Relaxed surfaces of W2RbO6 (Fd-3m)

Miller indices refer to the conventional cell with roughly a = 10.3 Å. A slab's termination, or an adsorbate's site, needn't be the most stable one. Unless it was free, the lattice is the bulk crystal's, which may come from another functional.

A (111) slab (48 O, 8 Rb and 16 W atoms, net moment 8 μB), relaxed in r2SCAN with the first 24 atoms held:
72
Lattice="7.2843 0 0 0 12.6167 0 0 0 27.7952" pbc="T T F"
W 0 0 12.05
W 3.642 0 12.05
W 1.821 3.154 12.05
W 0 6.308 12.05
W 3.642 6.308 12.05
W 5.463 9.463 12.05
O 0.468 1.832 12.411
O 3.174 1.832 12.411
O 5.463 5.798 12.411
O 4.11 8.141 12.411
O 6.816 8.141 12.411
O 1.821 12.106 12.411
O 1.821 3.695 13.898
O 0.468 6.038 13.898
O 3.174 6.038 13.898
O 5.463 10.003 13.898
O 4.11 12.346 13.898
O 6.816 12.346 13.898
Rb 5.463 3.154 14.28
Rb 1.821 9.463 14.28
W 1.821 5.257 15.023
W 5.463 11.565 15.023
Rb 1.821 1.051 15.767
Rb 5.463 7.36 15.767
O 5.459 7.34 7.581
O 1.828 1.763 7.743
O 1.813 11.704 8.444
Rb 1.818 4.849 8.877
Rb 5.476 11.61 8.89
W 1.828 0.713 9.138
W 5.468 7.34 9.301
O 4.01 6.482 9.949
O 6.935 6.495 9.939
O 5.469 9.029 9.957
O 0.238 0.485 10.093
O 3.422 0.493 10.071
O 1.809 2.559 10.292
Rb 1.822 9.504 10.417
Rb 5.466 3.01 10.574
O 0.454 4.502 11.596
O 3.179 4.496 11.633
O 1.826 6.885 11.592
O 4.082 10.817 11.59
O 6.852 10.816 11.59
O 5.465 0.519 11.706
O 3.527 4.468 15.965
O 3.843 10.652 16.037
O 5.372 0.414 16.127
O 1.99 7.072 16.06
O 6.604 10.647 16.129
O 0.748 4.623 16.337
O 4.266 2.419 17.562
O 0.384 8.57 17.612
W 3.808 4.293 17.729
O 1.68 10.903 17.739
O 6.991 2.368 17.829
W 1.822 7.373 17.827
W 3.534 10.624 17.809
O 5.612 4.638 18.064
O 3.355 6.098 18.083
W 5.611 1.164 18.203
O 5.196 9.93 18.301
W 7.124 10.375 18.263
O 6.666 12.222 18.319
O 3.945 12.285 18.27
O 2.915 8.744 18.392
O 2.197 3.767 18.456
W 0.23 4.175 18.524
O 0.782 6.11 18.64
O 5.361 1.453 19.85
O 0.168 10.066 19.895
O 0.007 3.903 20.165

A (111) slab (24 O, 4 Rb and 8 W atoms, net moment 4 μB), relaxed in r2SCAN with the first 14 atoms held:
36
Lattice="7.2843 0 0 -3.6421 6.3084 0 0 0 26.3083" pbc="T T F"
W 5.463 1.051 11.285
Rb 1.821 3.154 12.028
O 4.11 0.27 12.411
O 6.816 0.27 12.411
O 5.463 2.613 12.411
O 1.821 0.511 13.898
O -0.468 4.476 13.898
O 4.11 4.476 13.898
W 0 0 14.259
W 3.642 0 14.259
W -1.821 3.154 14.259
O -0.468 1.832 14.62
O 4.11 1.832 14.62
O 1.821 5.798 14.62
O 4.127 0.28 7.652
O 6.8 0.28 7.652
O 5.463 2.595 7.652
O 1.821 1.638 8.163
O 0.508 3.912 8.163
O 3.134 3.912 8.163
W -0.063 2.066 8.272
W 3.705 2.066 8.272
W 1.821 5.33 8.272
O -0.427 1.856 10.021
O 4.069 1.856 10.021
O 1.821 5.75 10.021
Rb -1.821 5.257 11.019
O -1.821 3.692 15.974
O -3.177 6.04 15.974
O -0.465 6.04 15.974
Rb 1.821 3.154 17.116
W -1.821 5.257 17.535
Rb 5.463 1.051 17.797
O 1.821 0.565 18.235
O -0.421 4.449 18.235
O 4.063 4.449 18.235

A (110) slab (36 O, 6 Rb and 12 W atoms, net moment 5.8 μB), relaxed in r2SCAN with the first 24 atoms held:
54
Lattice="7.2843 0 0 0 10.3015 0 0 0 26.8264" pbc="T T F"
O 0.468 3.863 11.592
O 3.174 3.863 11.592
O 4.11 6.438 11.592
O 6.816 6.438 11.592
W 1.821 2.575 12.06
W 5.463 7.726 12.06
O 0.468 1.288 12.529
O 3.174 1.288 12.529
O 4.11 9.014 12.529
O 6.816 9.014 12.529
W 0 0 13.882
W 3.642 0 13.882
O 5.463 0.625 13.882
O 1.821 3.201 13.882
Rb 5.463 3.863 13.882
Rb 1.821 6.438 13.882
O 5.463 7.101 13.882
O 1.821 9.676 13.882
O 0.468 1.288 15.234
O 3.174 1.288 15.234
O 4.11 9.014 15.234
O 6.816 9.014 15.234
W 1.821 2.575 15.703
W 5.463 7.726 15.703
O 1.821 1.743 7.266
O 5.463 8.559 7.266
W 1.821 2.742 8.65
W 5.463 7.559 8.65
O 0.338 3.767 8.752
O 3.305 3.765 8.754
O 3.98 6.534 8.752
O 6.948 6.536 8.754
O 5.464 4.601 10.147
O 1.822 5.701 10.147
O 1.819 1.696 10.155
O 5.461 8.606 10.155
W 3.643 5.148 10.27
W 0.001 5.153 10.27
Rb 5.466 1.504 10.641
Rb 1.824 8.798 10.641
O 0.738 4.055 16.05
O 4.38 6.246 16.05
O 3.55 3.537 16.156
O 7.192 6.764 16.156
Rb 5.454 1.163 17.138
Rb 1.812 9.138 17.138
O 5.846 4.616 17.289
O 2.204 5.685 17.289
O 1.708 1.952 17.351
W 3.894 4.86 17.354
W 0.252 5.442 17.354
O 5.35 8.35 17.351
O 3.833 4.354 18.991
O 0.191 5.948 18.991

A (210) slab (60 O, 10 Rb and 20 W atoms, net moment 1.9 μB), relaxed in r2SCAN with the first 36 atoms held:
90
Lattice="10.3015 0 0 -5.1508 11.5175 0 0 0 27.1212" pbc="T T F"
O 1.288 5.775 11.405
O 6.438 2.024 11.668
W 7.726 3.455 11.685
O -1.288 4.887 11.701
W 0 9.214 11.685
O 3.863 1.135 11.965
O -0.625 7.486 12.261
O 3.201 7.486 12.261
Rb 6.438 7.486 12.261
O 9.014 2.32 12.557
W 2.575 0 12.837
W 0 5.759 12.837
O -1.288 10.086 12.82
O 1.288 1.431 12.853
O 1.288 9.197 13.116
O 0.625 4.031 13.413
Rb 3.863 4.031 13.413
O 7.101 4.031 13.413
O -3.863 10.382 13.709
W 0 2.303 13.988
O 1.288 6.631 13.972
W 2.575 8.062 13.988
O 3.863 9.494 14.005
O -1.288 5.742 14.268
O 3.201 0.576 14.564
Rb 6.438 0.576 14.564
O 9.676 0.576 14.564
O 3.863 6.927 14.86
O -1.288 3.176 15.124
W 7.726 4.607 15.14
W 5.151 10.366 15.14
O 6.438 6.038 15.157
O 1.288 2.287 15.42
Rb -1.288 8.638 15.716
O 1.95 8.638 15.716
O 5.776 8.638 15.716
O 8.711 1.863 7.24
O 4.018 4.545 7.831
O 6.674 3.764 8.036
O -3.159 9.055 8.217
W 7.644 2.317 8.504
Rb 1.869 2.719 8.503
O 6.12 6.357 8.79
O -3.991 11.506 8.758
O 1.88 6.408 8.864
W 5.623 8.102 8.857
O 6.581 0.954 9.04
W 5.12 4.618 9.142
Rb -1.037 6.597 9.165
O 3.788 0.173 9.401
W -2.78 10.485 9.477
O 3.983 8.261 9.615
O 4.694 2.818 9.811
O 8.65 2.823 9.935
O -1.315 9.225 10.34
O 4 5.588 10.36
W 2.558 6.837 10.397
W 5.137 1.162 10.552
O 1.284 8.37 10.632
O 6.578 4.457 10.681
O -3.364 10.761 11.219
Rb 3.652 10.787 11.233
O 0.615 10.949 11.17
O 6.61 3.586 16.219
W 5.139 6.887 16.232
O -3.86 11.202 16.244
W 2.482 1.249 16.436
O 3.956 2.458 16.526
O 3.898 10.344 16.487
O 4.691 5.226 16.947
O -1.64 5.269 16.922
O 1.299 10.681 17.241
O -1.475 11.306 17.364
O 3.906 7.751 17.464
Rb 8.967 1.529 17.566
W 2.574 9.066 17.632
W 5.048 3.506 17.731
O 6.587 7.12 17.796
O 1.747 1.678 17.956
Rb 1.719 5.361 17.973
W 5.232 0.003 18.263
O 5.817 1.713 18.346
W 7.627 5.734 18.342
O 1.282 8.105 18.303
O 6.633 4.312 18.833
Rb -4.254 9.828 18.752
O 3.908 3.707 18.991
O 3.219 9.964 18.999
O -1.644 6.213 19.624
O -0.084 10.85 19.825

A (311) slab (48 O, 8 Rb and 16 W atoms, net moment 6 μB), relaxed in r2SCAN with the first 28 atoms held:
72
Lattice="7.2843 0 0 -3.6421 12.0796 0 0 0 28.3241" pbc="T T F"
O 1.821 0.267 12.232
O -0.468 1.773 12.21
O 4.11 1.773 12.21
Rb 1.821 8.236 12.409
O 5.463 4.126 12.587
W 0 0 12.798
W 3.642 0 12.798
W -1.821 6.04 12.798
O -1.821 7.954 13.008
Rb 1.821 3.844 13.186
O -0.468 10.307 13.386
O 4.11 10.307 13.386
O 1.821 11.813 13.363
O -0.468 5.914 14.162
O 4.11 5.914 14.162
W -1.821 9.334 14.351
O 0.468 0.675 14.539
O 3.174 0.675 14.539
O 1.821 6.856 15.338
O -0.468 8.362 15.316
O 4.11 8.362 15.316
Rb 5.463 2.745 15.515
O -1.821 10.715 15.693
W 1.821 0.549 15.904
W 0 6.589 15.904
W 3.642 6.589 15.904
O 1.821 2.463 16.114
Rb 1.821 10.432 16.292
O 0.191 4.442 7.744
O 3.098 11.611 8.421
O 0.302 11.863 8.42
O -0.057 7.255 8.746
O 5.095 5.487 8.785
Rb 1.365 1.608 8.944
W 1.669 7.882 9.049
W -0.258 5.319 9.126
O 3.44 7.547 9.341
O 1.509 9.625 9.363
O 1.757 5.774 9.537
W 1.687 11.673 9.453
Rb -1.877 9.76 9.822
O 5.471 1.413 9.94
W 3.658 5.554 9.925
O -0.61 3.765 10.231
O 3.942 3.732 10.42
O 0.467 11.418 11.13
O 3.149 11.421 11.141
O -0.876 6.161 11.248
W 5.455 2.766 11.266
O 3.72 6.065 11.667
O 0.335 4.695 16.43
O -1.881 6.255 16.453
O 3.066 4.939 16.708
O 0.227 0.171 17.178
O 3.291 0.235 17.321
W 1.662 3.908 17.497
O 0.457 7.144 17.541
O 3.101 7.549 17.572
O 5.446 1.664 18.193
O 0.356 2.943 18.594
O 3.129 3.069 18.655
W 0.041 1.066 18.755
W 3.697 1.32 18.757
O 1.45 5.258 18.971
Rb 5.685 5.052 19.109
W 2.179 6.955 19.075
O 1.777 0.887 19.266
O 6.655 0.127 20.032
O 1.253 8.156 19.951
O 3.561 6.647 20.091
O 4.09 0.576 20.266
Rb -0.715 10.09 20.326
